Relaxed crystal structures

Ti3Re3Si2B (P-62m), relaxed in PBE:
{"group": "P-62m", "cell": {"a": 6.703, "c": 3.133}, "sites": [["Re", "3f", 0.2452, 0, 0], ["Ti", "3g", 0.6128, 0, 0.5], ["Si", "2c", "1/3", "2/3", 0], ["B", "1b", 0, 0, 0.5]]}

Zr3Ti3Si2B (P-62m), relaxed in PBE:
{"group": "P-62m", "cell": {"a": 6.984, "c": 3.555}, "sites": [["Ti", "3f", 0.2312, 0, 0], ["Zr", "3g", 0.6007, 0, 0.5], ["Si", "2c", "1/3", "2/3", 0], ["B", "1b", 0, 0, 0.5]]}

Ti3Co3BeSi2 (P-62m), relaxed in PBE:
{"group": "P-62m", "cell": {"a": 6.174, "c": 3.398}, "sites": [["Co", "3f", 0.2404, 0, 0], ["Ti", "3g", 0.6002, 0, 0.5], ["Si", "2c", "1/3", "2/3", 0], ["Be", "1b", 0, 0, 0.5]]}

Ti3Fe3BeSi2 (P-62m), relaxed in PBE:
{"group": "P-62m", "cell": {"a": 6.307, "c": 3.236}, "sites": [["Fe", "3f", 0.2424, 0, 0], ["Ti", "3g", 0.6071, 0, 0.5], ["Si", "2c", "1/3", "2/3", 0], ["Be", "1b", 0, 0, 0.5]]}
